Relaxed structures from a DFT study of gaseous GaOCl; name: chlorooxogallium

They can include metastable forms and fragments. An ion may have rearranged or come apart. Learned potentials proposed many of the starting structures.

The neutral form of GaOCl (1 Cl, 1 Ga and 1 O atoms, singlet), relaxed in ωB97X-D3(BJ):
3
pbc="F F F"
Ga 0.135 -0.013 0.05
O 1.67 -0.154 0.613
Cl -1.805 0.166 -0.663

The cation of GaOCl (1 Cl, 1 Ga and 1 O atoms, charge +1, doublet), relaxed in ωB97X-D3(BJ):
3
pbc="F F F"
Ga 0.04 0.029 0.072
O 0.898 0.612 1.486
Cl -0.937 -0.641 -1.557

The anion of GaOCl (1 Cl, 1 Ga and 1 O atoms, charge -1, doublet), relaxed in ωB97X-D3(BJ):
3
pbc="F F F"
Ga 0.269 0.59 0.038
O 1.54 -0.409 0.613
Cl -1.809 -0.181 -0.651
